Relaxed crystal structures

Li2MgSi (P-43m), relaxed in HSE06:
{"group": "P-43m", "cell": {"a": 6.336}, "sites": [["Li", "1a", 0, 0, 0], ["Li", "3d", 0.5, 0, 0], ["Li", "4e", 0.2265, 0.2265, 0.2265], ["Mg", "1b", 0.5, 0.5, 0.5], ["Mg", "3c", 0, 0.5, 0.5], ["Si", "4e", 0.7527, 0.7527, 0.7527]]}

Mg4GeSi (R-3m), relaxed in HSE06:
{"group": "R-3m", "cell": {"a": 4.496, "c": 22.028}, "sites": [["Mg", "6c", 0, 0, 0.1254], ["Mg", "6c", 0, 0, 0.3754], ["Ge", "3a", 0, 0, 0], ["Si", "3b", 0, 0, 0.5]]}

Li2Mg3Si2 (R3m), relaxed in HSE06:
{"group": "R3m", "cell": {"a": 4.477, "c": 22.053}, "sites": [["Li", "3a", 0, 0, 0], ["Li", "3a", 0, 0, 0.3772], ["Mg", "3a", 0, 0, 0.1199], ["Mg", "3a", 0, 0, 0.6166], ["Mg", "3a", 0, 0, 0.8626], ["Si", "3a", 0, 0, 0.2457], ["Si", "3a", 0, 0, 0.7396]]}

BaMgSi (Pnma), relaxed in HSE06:
{"group": "Pnma", "cell": {"a": 8.189, "b": 4.785, "c": 8.49}, "sites": [["Ba", "4c", 0.0123, 0.25, 0.1825], ["Mg", "4c", 0.1434, 0.25, 0.5683], ["Si", "4c", 0.2976, 0.25, 0.893]]}
